Relaxed structures from a DFT study of Ta(NtBu)(NEt2)3 adsorbed on TiN(111), with a full layer of O in the places of the next N, and H on one O in three

They can include metastable forms and reference structures, such as a clean host or a free molecule. Learned potentials proposed many of the starting structures, and made any amorphous part.

A slab (C16H46N67O42TaTi84), relaxed in r2SCAN+rVV10 with the first 84 atoms held:
256
Lattice="13.6884 0 0 -6.8442 11.8545 0 0 0 34" pbc="T T F"
O 4.563 0 5
O 1.629 0.565 5
O 12.385 1.129 5
O 9.452 1.694 5
O 6.518 2.258 5
O 3.585 2.822 5
O 0.652 3.387 5
O -2.281 3.951 5
O 8.474 4.516 5
O 5.541 5.08 5
O 2.607 5.645 5
O -0.326 6.21 5
O -3.259 6.774 5
O 7.496 7.338 5
O 4.563 7.903 5
O 1.63 8.467 5
O -1.304 9.032 5
O -4.237 9.597 5
O 6.518 10.161 5
O 3.585 10.726 5
O 0.652 11.29 5
Ti 9.126 0 5.95
Ti 6.192 0.565 5.95
Ti 3.259 1.129 5.95
Ti 0.326 1.694 5.95
Ti 11.081 2.258 5.95
Ti 8.148 2.822 5.95
Ti 5.215 3.387 5.95
Ti 2.281 3.951 5.95
Ti -0.652 4.516 5.95
Ti 10.103 5.08 5.95
Ti 7.17 5.645 5.95
Ti 4.237 6.21 5.95
Ti 1.304 6.774 5.95
Ti -1.63 7.338 5.95
Ti -4.563 7.903 5.95
Ti 6.192 8.467 5.95
Ti 3.259 9.032 5.95
Ti 0.326 9.597 5.95
Ti -2.607 10.161 5.95
Ti -5.541 10.726 5.95
Ti 5.215 11.29 5.95
N 0 0 7.17
N 10.755 0.565 7.17
N 7.822 1.129 7.17
N 4.889 1.694 7.17
N 1.956 2.258 7.17
N -0.978 2.822 7.17
N 9.777 3.387 7.17
N 6.844 3.951 7.17
N 3.911 4.516 7.17
N 0.978 5.08 7.17
N -1.956 5.645 7.17
N 8.8 6.21 7.17
N 5.867 6.774 7.17
N 2.933 7.338 7.17
N 0 7.903 7.17
N -2.933 8.467 7.17
N 7.822 9.032 7.17
N 4.889 9.597 7.17
N 1.956 10.161 7.17
N -0.978 10.726 7.17
N -3.911 11.29 7.17
Ti 4.563 0 8.389
Ti 1.629 0.565 8.389
Ti 12.385 1.129 8.389
Ti 9.452 1.694 8.389
Ti 6.518 2.258 8.389
Ti 3.585 2.822 8.389
Ti 0.652 3.387 8.389
Ti -2.281 3.951 8.389
Ti 8.474 4.516 8.389
Ti 5.541 5.08 8.389
Ti 2.607 5.645 8.389
Ti -0.326 6.21 8.389
Ti -3.259 6.774 8.389
Ti 7.496 7.338 8.389
Ti 4.563 7.903 8.389
Ti 1.63 8.467 8.389
Ti -1.304 9.032 8.389
Ti -4.237 9.597 8.389
Ti 6.518 10.161 8.389
Ti 3.585 10.726 8.389
Ti 0.652 11.29 8.389
N 9.124 0.002 9.613
N 6.2 0.565 9.613
N 3.262 1.125 9.613
N 0.326 1.695 9.613
N 11.088 2.258 9.613
N 8.149 2.818 9.612
N 5.213 3.388 9.614
N 2.289 3.952 9.613
N -0.649 4.512 9.612
N 10.101 5.082 9.612
N 7.177 5.644 9.614
N 4.239 6.205 9.613
N 1.303 6.775 9.613
N -1.622 7.339 9.612
N -4.561 7.899 9.611
N 6.192 8.468 9.612
N 3.265 9.033 9.614
N 0.328 9.593 9.612
N -2.607 10.164 9.613
N -5.534 10.725 9.611
N 5.216 11.285 9.613
Ti 10.759 0.562 10.833
Ti 4.895 1.687 10.837
Ti 1.961 2.257 10.834
Ti -0.971 2.822 10.85
Ti 9.782 3.384 10.833
Ti 6.849 3.95 10.834
Ti 0.985 5.076 10.834
Ti -1.952 5.641 10.832
Ti 8.806 6.211 10.848
Ti 5.871 6.771 10.835
Ti 2.937 7.337 10.836
Ti -2.927 8.464 10.832
Ti 7.826 9.031 10.835
Ti 4.897 9.591 10.848
Ti 1.961 10.159 10.836
Ti -0.973 10.726 10.837
Ti -3.908 11.289 10.848
Ti -6.838 11.851 10.831
Ti 7.827 1.128 10.854
Ti 3.917 4.515 10.854
Ti 0.006 7.903 10.851
N 1.645 0.554 12.066
N 12.394 1.137 12.063
N 9.444 1.687 12.065
N 6.53 2.248 12.067
N 3.591 2.833 12.069
N 0.645 3.381 12.068
N -2.267 3.942 12.064
N 8.478 4.521 12.069
N 5.533 5.076 12.068
N 2.622 5.633 12.07
N -0.319 6.219 12.066
N -3.269 6.767 12.064
N 7.509 7.326 12.067
N 4.568 7.914 12.07
N 1.623 8.462 12.067
N -1.29 9.021 12.065
N -4.23 9.606 12.064
N 6.509 10.154 12.065
N 3.593 10.72 12.069
N 0.659 11.3 12.069
N -2.284 11.852 12.069
Ti 3.283 1.206 13.25
Ti 0.392 1.638 13.246
Ti 11.01 2.231 13.239
Ti 5.278 3.334 13.244
Ti -0.633 4.594 13.249
Ti 10.167 5.025 13.244
Ti 1.372 6.72 13.245
Ti -1.708 7.31 13.245
Ti -4.545 7.98 13.246
Ti 6.258 8.415 13.249
Ti 0.346 9.672 13.246
Ti -2.541 10.113 13.236
Ti -5.615 10.696 13.246
Ti 5.234 11.365 13.246
Ti 6.146 0.546 13.27
Ti 8.159 2.87 13.26
Ti 2.205 3.923 13.255
Ti 7.094 5.613 13.252
Ti 4.256 6.288 13.254
Ti 3.185 9.009 13.251
Ti 2.321 11.819 13.267
O 10.776 0.558 14.25
O 4.894 1.69 14.275
O 1.964 2.252 14.271
O 9.787 3.385 14.265
O 6.85 3.95 14.265
O 0.983 5.079 14.271
O -1.95 5.642 14.268
O 5.876 6.771 14.272
O 2.938 7.341 14.277
O -2.925 8.464 14.265
O 7.832 9.029 14.27
O 1.966 10.161 14.274
O -0.97 10.716 14.275
O -6.837 11.85 14.267
O 7.816 1.131 14.408
O -0.974 2.818 14.381
O 3.919 4.511 14.385
O 8.806 6.205 14.382
O 0 7.891 14.368
O 4.894 9.593 14.382
O -3.912 11.289 14.372
H -0.973 2.818 15.343
H 3.932 4.494 15.348
H 8.812 6.212 15.344
H 0.002 7.858 15.33
H 4.883 9.581 15.346
H -3.935 11.285 15.335
H 7.794 1.168 15.454
H 9.83 1.932 16.049
H 8.13 3.388 16.346
H -3.032 9.658 16.277
H 1.489 8.974 16.38
H 9.71 0.248 16.508
H 5.719 2.596 16.454
H -1.31 11.335 16.451
H -0.058 9.709 16.684
H 4.092 0.354 16.843
C 9.536 1.265 16.864
H 3.51 8.656 17.032
N 8.074 1.421 17.062
C 7.727 2.848 17.211
H -0.309 7.331 17.215
C 0.787 9.222 17.186
H 3.999 10.357 17.196
C -2.101 11.399 17.212
C 6.229 3.076 17.294
H 6.018 4.148 17.258
C -2.853 10.071 17.272
C 3.765 9.442 17.748
H 11.477 1.366 17.771
H -2.264 9.333 17.821
H -3.814 10.172 17.783
C 0.302 7.95 17.882
C 10.437 1.548 18.06
H 8.209 3.265 18.107
N 1.406 10.19 18.091
H 5.817 2.677 18.224
H 1.134 7.329 18.217
H 4.659 9.124 18.288
Ta 7.307 0.051 18.441
H 10.362 2.586 18.39
H 2.657 0.856 18.514
N -1.507 11.785 18.489
H -0.313 8.201 18.749
C 2.624 9.707 18.733
H 10.203 0.908 18.913
H 3.752 2.098 19.129
C 3.311 1.123 19.346
H 2.423 8.792 19.306
H 2.939 10.46 19.456
C 4.392 0.076 19.589
H -2.932 10.964 19.799
N 7.76 0.603 20.066
H 2.685 1.221 20.235
H 4.969 0.338 20.474
H 9.399 2.695 20.549
H 7.718 3.156 20.856
H 10.214 0.382 21.18
C 8.562 2.576 21.236
C 8.17 1.097 21.351
C 9.364 0.28 21.858
H 2.253 11.079 21.924
H 6.159 1.565 22.013
H 8.851 2.976 22.21
C 7.006 0.96 22.34
H -0.16 11.773 22.405
H 9.675 0.624 22.848
H 7.304 1.296 23.336

A slab (C16H46N67O42TaTi84), relaxed in r2SCAN+rVV10 with the first 84 atoms held:
256
Lattice="13.6884 0 0 -6.8442 11.8545 0 0 0 34" pbc="T T F"
O 4.563 0 5
O 1.629 0.565 5
O 12.385 1.129 5
O 9.452 1.694 5
O 6.518 2.258 5
O 3.585 2.822 5
O 0.652 3.387 5
O -2.281 3.951 5
O 8.474 4.516 5
O 5.541 5.08 5
O 2.607 5.645 5
O -0.326 6.21 5
O -3.259 6.774 5
O 7.496 7.338 5
O 4.563 7.903 5
O 1.63 8.467 5
O -1.304 9.032 5
O -4.237 9.597 5
O 6.518 10.161 5
O 3.585 10.726 5
O 0.652 11.29 5
Ti 9.126 0 5.95
Ti 6.192 0.565 5.95
Ti 3.259 1.129 5.95
Ti 0.326 1.694 5.95
Ti 11.081 2.258 5.95
Ti 8.148 2.822 5.95
Ti 5.215 3.387 5.95
Ti 2.281 3.951 5.95
Ti -0.652 4.516 5.95
Ti 10.103 5.08 5.95
Ti 7.17 5.645 5.95
Ti 4.237 6.21 5.95
Ti 1.304 6.774 5.95
Ti -1.63 7.338 5.95
Ti -4.563 7.903 5.95
Ti 6.192 8.467 5.95
Ti 3.259 9.032 5.95
Ti 0.326 9.597 5.95
Ti -2.607 10.161 5.95
Ti -5.541 10.726 5.95
Ti 5.215 11.29 5.95
N 0 0 7.17
N 10.755 0.565 7.17
N 7.822 1.129 7.17
N 4.889 1.694 7.17
N 1.956 2.258 7.17
N -0.978 2.822 7.17
N 9.777 3.387 7.17
N 6.844 3.951 7.17
N 3.911 4.516 7.17
N 0.978 5.08 7.17
N -1.956 5.645 7.17
N 8.8 6.21 7.17
N 5.867 6.774 7.17
N 2.933 7.338 7.17
N 0 7.903 7.17
N -2.933 8.467 7.17
N 7.822 9.032 7.17
N 4.889 9.597 7.17
N 1.956 10.161 7.17
N -0.978 10.726 7.17
N -3.911 11.29 7.17
Ti 4.563 0 8.389
Ti 1.629 0.565 8.389
Ti 12.385 1.129 8.389
Ti 9.452 1.694 8.389
Ti 6.518 2.258 8.389
Ti 3.585 2.822 8.389
Ti 0.652 3.387 8.389
Ti -2.281 3.951 8.389
Ti 8.474 4.516 8.389
Ti 5.541 5.08 8.389
Ti 2.607 5.645 8.389
Ti -0.326 6.21 8.389
Ti -3.259 6.774 8.389
Ti 7.496 7.338 8.389
Ti 4.563 7.903 8.389
Ti 1.63 8.467 8.389
Ti -1.304 9.032 8.389
Ti -4.237 9.597 8.389
Ti 6.518 10.161 8.389
Ti 3.585 10.726 8.389
Ti 0.652 11.29 8.389
N 9.124 0.003 9.614
N 6.196 0.564 9.612
N 3.262 1.123 9.613
N 0.327 1.694 9.611
N 11.087 2.257 9.611
N 8.149 2.817 9.612
N 5.215 3.388 9.613
N 2.289 3.951 9.614
N -0.65 4.513 9.609
N 10.102 5.081 9.613
N 7.177 5.645 9.613
N 4.24 6.204 9.612
N 1.303 6.776 9.612
N -1.622 7.339 9.613
N -4.562 7.899 9.613
N 6.191 8.469 9.613
N 3.267 9.032 9.614
N 0.33 9.596 9.611
N -2.607 10.159 9.612
N -5.534 10.725 9.614
N 5.217 11.286 9.614
Ti 10.754 0.563 10.833
Ti 7.82 1.126 10.847
Ti 4.894 1.691 10.839
Ti 1.966 2.251 10.83
Ti 9.776 3.38 10.831
Ti 6.851 3.95 10.837
Ti 0.983 5.083 10.828
Ti -1.95 5.649 10.83
Ti 5.872 6.77 10.835
Ti 2.939 7.335 10.835
Ti 0.008 7.909 10.845
Ti -2.929 8.462 10.838
Ti 7.824 9.031 10.838
Ti 1.964 10.158 10.835
Ti -0.974 10.722 10.836
Ti -3.899 11.283 10.847
Ti -6.834 11.849 10.833
Ti -0.972 2.82 10.851
Ti 3.915 4.514 10.856
Ti 8.807 6.207 10.856
Ti 4.896 9.598 10.856
N 1.633 0.563 12.073
N 12.39 1.135 12.058
N 9.458 1.692 12.072
N 6.535 2.246 12.069
N 3.593 2.83 12.068
N 0.648 3.383 12.055
N -2.272 3.944 12.056
N 8.48 4.524 12.067
N 5.531 5.074 12.069
N 2.623 5.635 12.065
N -0.322 6.204 12.067
N -3.267 6.768 12.066
N 7.51 7.328 12.068
N 4.57 7.913 12.071
N 1.621 8.46 12.065
N -1.289 9.018 12.066
N -4.232 9.61 12.07
N 6.512 10.155 12.069
N 3.597 10.714 12.067
N 0.66 11.302 12.067
N -2.293 11.849 12.068
Ti 6.115 0.535 13.247
Ti 3.269 1.209 13.249
Ti 8.177 2.896 13.243
Ti 5.282 3.328 13.248
Ti 2.209 3.922 13.236
Ti 10.168 5.026 13.235
Ti 7.094 5.616 13.243
Ti 1.365 6.713 13.234
Ti -1.7 7.302 13.239
Ti -4.54 7.984 13.248
Ti 6.262 8.412 13.249
Ti 0.345 9.676 13.245
Ti -2.539 10.104 13.245
Ti 5.233 11.367 13.24
Ti 2.353 11.805 13.243
Ti 0.338 1.686 13.278
Ti 11.073 2.253 13.285
Ti -0.646 4.526 13.287
Ti 4.256 6.291 13.252
Ti 3.179 9.003 13.25
Ti -5.619 10.704 13.251
O 0.008 0.005 14.284
O 10.76 0.564 14.276
O 4.892 1.689 14.277
O 1.957 2.256 14.278
O -0.968 2.826 14.298
O 9.79 3.383 14.283
O 6.857 3.946 14.277
O 0.98 5.078 14.276
O -1.945 5.628 14.273
O 5.875 6.769 14.278
O 2.933 7.331 14.275
O -2.922 8.457 14.28
O 7.83 9.031 14.279
O 1.963 10.161 14.275
O -0.97 10.72 14.277
O 7.825 1.122 14.383
O 3.915 4.513 14.381
O 8.805 6.211 14.383
O 0.011 7.899 14.365
O 4.893 9.592 14.381
O -3.903 11.284 14.383
H 7.798 1.087 15.343
H 3.913 4.516 15.343
H 8.749 6.239 15.342
H 0.078 7.897 15.325
H 4.893 9.568 15.342
H -3.883 11.264 15.344
H -0.831 2.893 16.025
H 12.621 0.661 16.186
H 1.304 4.164 16.29
H 7.718 4.567 16.329
H -1.774 7.114 16.298
H 1.042 1.659 16.462
H 10.074 3.871 16.536
H 11.154 1.504 16.622
H -2.959 5.92 16.636
H 0.923 6.841 16.874
C 12.161 1.269 16.97
N -0.767 2.564 17.02
H 9.012 2.624 17.072
C -2.304 6.645 17.13
C 1.473 3.623 17.224
H -3.856 8.127 17.162
H -0.032 8.329 17.171
C 0.69 2.329 17.253
H 2.539 3.397 17.303
C 9.363 3.627 17.348
C 8.2 4.605 17.309
H 8.531 5.625 17.529
C 0.523 7.511 17.641
C -3.139 7.688 17.86
N -1.365 5.906 17.98
H 1.21 4.269 18.068
H 7.442 4.345 18.051
H 0.793 1.833 18.219
H 1.367 7.967 18.161
H -2.521 8.502 18.244
H 4.623 11.506 18.171
C 12.122 0.517 18.286
Ta -1.713 4.006 18.38
H 13.104 0.147 18.58
N 10.084 3.569 18.622
C -0.352 6.741 18.625
H -3.681 7.244 18.699
H 7.796 1.912 18.877
H 11.729 1.13 19.101
H 0.276 6.085 19.23
H -0.828 7.445 19.321
H 9.264 1.076 19.398
C 8.566 1.876 19.649
C 9.293 3.208 19.791
N -0.953 3.698 19.943
H 8.564 4 20.007
H 1.563 2.89 20.398
H 8.075 1.62 20.59
H 9.978 3.17 20.639
H 1.461 4.629 20.712
H -0.327 1.362 21.116
C 1.184 3.644 21.091
C -0.339 3.528 21.23
C -0.699 2.143 21.781
H -0.623 5.606 21.775
H 11.906 2.036 21.863
H 1.669 3.499 22.059
C -0.861 4.618 22.172
H -1.945 4.543 22.273
H -0.259 1.997 22.77
H -0.41 4.521 23.163

The free adsorbate (C16H39N4Ta), relaxed in r2SCAN+rVV10:
60
C16H39N4Ta
Ta 0.015 -0.076 -0.133
C -0.146 2.62 2.81
C 0.767 1.404 2.613
C 2.222 1.871 2.466
C 0.649 0.474 3.826
N 0.369 0.695 1.432
H -0.088 3.282 1.944
H 0.144 3.185 3.699
H -1.183 2.3 2.927
H 2.56 2.387 3.368
H 2.318 2.553 1.619
H 2.873 1.013 2.289
H 1.32 -0.38 3.713
H -0.372 0.099 3.915
H 0.912 0.999 4.748
C 1.18 -3.975 1.095
C 0.238 -2.807 1.363
N -0.092 -2.036 0.171
C -0.767 -2.782 -0.887
C -2.092 -3.408 -0.469
H 2.089 -3.629 0.598
H 0.719 -4.738 0.466
H 1.463 -4.452 2.035
H 0.699 -2.117 2.07
H -0.676 -3.182 1.846
H -0.103 -3.556 -1.298
H -0.957 -2.093 -1.723
H -1.947 -4.194 0.273
H -2.592 -3.855 -1.331
H -2.749 -2.649 -0.039
C -3.311 -0.195 -2.528
C -2.026 0.56 -2.202
N -1.728 0.661 -0.776
C -2.686 1.44 0.001
C -2.69 2.929 -0.332
H -3.425 -0.3 -3.609
H -4.192 0.328 -2.154
H -3.298 -1.191 -2.082
H -2.065 1.559 -2.66
H -1.182 0.058 -2.691
H -3.699 1.035 -0.126
H -2.432 1.31 1.053
H -3.005 3.119 -1.36
H -3.379 3.463 0.326
H -1.692 3.348 -0.198
C 1.337 2.785 -1.333
C 2.208 1.566 -1.585
N 1.454 0.322 -1.481
C 2.03 -0.765 -2.263
C 3.371 -1.264 -1.735
H 0.523 2.833 -2.06
H 1.924 3.703 -1.404
H 0.895 2.744 -0.335
H 3.06 1.578 -0.89
H 2.633 1.631 -2.597
H 1.326 -1.604 -2.281
H 2.146 -0.437 -3.307
H 4.124 -0.474 -1.757
H 3.263 -1.602 -0.702
H 3.741 -2.097 -2.336

A slab (C16H46N67O42TaTi84), relaxed in rev-vdW-DF2 with the first 84 atoms held:
256
Lattice="13.7076 0 0 -6.8538 11.8711 0 0 0 34.0476" pbc="T T F"
O 4.569 0 5.007
O 1.631 0.566 5.007
O 12.402 1.131 5.007
O 9.465 1.696 5.007
O 6.527 2.261 5.007
O 3.59 2.826 5.007
O 0.653 3.392 5.007
O -2.284 3.956 5.007
O 8.486 4.522 5.007
O 5.549 5.087 5.007
O 2.611 5.653 5.007
O -0.327 6.219 5.007
O -3.264 6.784 5.007
O 7.506 7.348 5.007
O 4.569 7.914 5.007
O 1.632 8.479 5.007
O -1.306 9.045 5.007
O -4.243 9.61 5.007
O 6.527 10.175 5.007
O 3.59 10.741 5.007
O 0.653 11.306 5.007
Ti 9.139 0 5.958
Ti 6.201 0.566 5.958
Ti 3.264 1.131 5.958
Ti 0.327 1.696 5.958
Ti 11.097 2.261 5.958
Ti 8.159 2.826 5.958
Ti 5.222 3.392 5.958
Ti 2.284 3.956 5.958
Ti -0.653 4.522 5.958
Ti 10.117 5.087 5.958
Ti 7.18 5.653 5.958
Ti 4.243 6.219 5.958
Ti 1.306 6.784 5.958
Ti -1.632 7.348 5.958
Ti -4.569 7.914 5.958
Ti 6.201 8.479 5.958
Ti 3.264 9.045 5.958
Ti 0.327 9.61 5.958
Ti -2.611 10.175 5.958
Ti -5.549 10.741 5.958
Ti 5.222 11.306 5.958
N 0 0 7.18
N 10.77 0.566 7.18
N 7.833 1.131 7.18
N 4.896 1.696 7.18
N 1.959 2.261 7.18
N -0.979 2.826 7.18
N 9.791 3.392 7.18
N 6.854 3.956 7.18
N 3.917 4.522 7.18
N 0.979 5.087 7.18
N -1.959 5.653 7.18
N 8.812 6.219 7.18
N 5.875 6.784 7.18
N 2.937 7.348 7.18
N 0 7.914 7.18
N -2.937 8.479 7.18
N 7.833 9.045 7.18
N 4.896 9.61 7.18
N 1.959 10.175 7.18
N -0.979 10.741 7.18
N -3.917 11.306 7.18
Ti 4.569 0 8.401
Ti 1.631 0.566 8.401
Ti 12.402 1.131 8.401
Ti 9.465 1.696 8.401
Ti 6.527 2.261 8.401
Ti 3.59 2.826 8.401
Ti 0.653 3.392 8.401
Ti -2.284 3.956 8.401
Ti 8.486 4.522 8.401
Ti 5.549 5.087 8.401
Ti 2.611 5.653 8.401
Ti -0.327 6.219 8.401
Ti -3.264 6.784 8.401
Ti 7.506 7.348 8.401
Ti 4.569 7.914 8.401
Ti 1.632 8.479 8.401
Ti -1.306 9.045 8.401
Ti -4.243 9.61 8.401
Ti 6.527 10.175 8.401
Ti 3.59 10.741 8.401
Ti 0.653 11.306 8.401
N 9.138 0.002 9.627
N 6.209 0.567 9.626
N 3.265 1.127 9.626
N 0.325 1.697 9.627
N 11.104 2.26 9.627
N 8.163 2.825 9.625
N 5.223 3.391 9.625
N 2.291 3.957 9.627
N -0.65 4.518 9.627
N 10.117 5.09 9.627
N 7.184 5.653 9.624
N 4.246 6.213 9.627
N 1.307 6.784 9.624
N -1.626 7.348 9.624
N -4.568 7.91 9.626
N 6.201 8.481 9.627
N 3.271 9.045 9.628
N 0.329 9.607 9.623
N -2.612 10.176 9.626
N -5.542 10.741 9.627
N 5.224 11.301 9.626
Ti 0.99 5.082 10.848
Ti -1.958 5.65 10.848
Ti 2.947 7.343 10.846
Ti -2.936 8.472 10.847
Ti 1.964 10.178 10.846
Ti -0.971 10.745 10.844
Ti 10.775 0.562 10.852
Ti 7.841 1.135 10.862
Ti 4.901 1.693 10.85
Ti 1.961 2.26 10.851
Ti -0.974 2.827 10.871
Ti 9.799 3.388 10.851
Ti 6.858 3.955 10.85
Ti 3.926 4.517 10.862
Ti 8.809 6.215 10.861
Ti 5.881 6.782 10.853
Ti 0.006 7.913 10.865
Ti 7.839 9.044 10.852
Ti 4.9 9.608 10.872
Ti -3.91 11.304 10.869
Ti -6.848 11.867 10.85
N 1.646 0.553 12.083
N 12.409 1.14 12.084
N 9.455 1.687 12.082
N 6.542 2.248 12.081
N 3.595 2.842 12.082
N 0.645 3.386 12.083
N -2.27 3.946 12.082
N 8.493 4.533 12.079
N 5.537 5.082 12.081
N 2.615 5.651 12.087
N -0.322 6.224 12.072
N -3.257 6.783 12.084
N 7.524 7.337 12.082
N 4.577 7.923 12.084
N 1.629 8.475 12.07
N -1.295 9.037 12.069
N -4.237 9.619 12.082
N 6.52 10.169 12.085
N 3.604 10.731 12.083
N 0.657 11.303 12.086
N -2.291 11.866 12.079
Ti 10.187 5.044 13.249
Ti 6.129 0.53 13.262
Ti 3.286 1.212 13.261
Ti 0.396 1.641 13.262
Ti 11.018 2.232 13.266
Ti 8.177 2.905 13.262
Ti 5.289 3.337 13.261
Ti 2.206 3.937 13.267
Ti -0.633 4.601 13.263
Ti 7.104 5.624 13.261
Ti 4.255 6.298 13.264
Ti 1.313 6.776 13.29
Ti -1.634 7.346 13.306
Ti -4.542 7.986 13.258
Ti 6.27 8.421 13.265
Ti 3.189 9.017 13.26
Ti 0.33 9.616 13.294
Ti -2.544 10.121 13.254
Ti -5.625 10.709 13.271
Ti 5.241 11.386 13.268
Ti 2.345 11.809 13.263
O 10.773 0.56 14.303
O 4.905 1.689 14.301
O 1.966 2.261 14.302
O 9.799 3.393 14.299
O 6.862 3.954 14.302
O 0.984 5.087 14.306
O -1.953 5.656 14.31
O 5.881 6.779 14.304
O 2.942 7.35 14.306
O 0.005 7.914 14.332
O -2.92 8.476 14.296
O 7.849 9.038 14.308
O 1.961 10.168 14.304
O -0.973 10.735 14.302
O -6.845 11.869 14.305
O 7.838 1.128 14.406
O -0.975 2.82 14.408
O 3.923 4.518 14.408
O 8.815 6.208 14.408
O 4.903 9.606 14.407
O -3.908 11.306 14.394
H 7.833 1.143 15.378
H -0.958 2.775 15.379
H 3.953 4.49 15.379
H 8.768 6.156 15.377
H 4.922 9.607 15.379
H -3.885 11.345 15.365
H 0.112 8.008 16.092
H 2.098 6.891 16.269
H 10.056 4.11 16.416
H -4.072 8.967 16.365
H -0.169 10.523 16.376
H 2.01 9.242 16.502
H -1.966 5.878 16.61
H 0.72 5.881 16.694
H -3.512 7.361 16.701
H -2.662 11.309 17.043
H -1.265 4.376 17.132
C 1.342 6.715 17.052
N 0.459 7.938 17.091
H 7.774 7.528 17.175
C -3.9 8.267 17.198
H -4.432 11.019 17.238
C 1.267 9.182 17.314
C 0.402 10.431 17.312
C 10.293 4.491 17.421
C -2.027 5.124 17.427
H 1.051 11.316 17.407
H 9.525 5.22 17.725
C -3.483 11.191 17.77
C 8.486 7.957 17.898
H 10.237 3.642 18.119
N -2.841 8.784 18.082
H -0.293 10.443 18.167
H 3.262 0.268 18.318
H 2.56 5.428 18.255
H 8.017 8.867 18.301
H 1.788 9.073 18.276
C 2.01 6.374 18.375
Ta -1.251 7.662 18.471
N -1.631 5.747 18.701
H 2.737 7.138 18.685
H 8.627 7.247 18.728
C -3.175 10.052 18.744
H -0.983 2.984 18.932
H 1.284 6.24 19.19
H -4.035 9.911 19.427
H -2.319 10.334 19.373
H 0.359 4.008 19.499
C -0.664 3.674 19.726
C -1.611 4.867 19.868
N -0.649 8.21 20.049
H 11.074 4.5 20.078
H 1.162 10.143 20.547
H -0.64 3.104 20.667
H -1.312 5.481 20.729
H -0.472 10.797 20.833
C 0.298 10.118 21.228
H 1.726 7.767 21.262
C -0.251 8.686 21.349
C 0.842 7.763 21.917
H -2.271 9.32 21.872
H 0.473 6.73 21.993
H 0.619 10.495 22.211
C -1.479 8.673 22.276
H -1.881 7.653 22.363
H 1.149 8.098 22.919
H -1.212 9.031 23.282
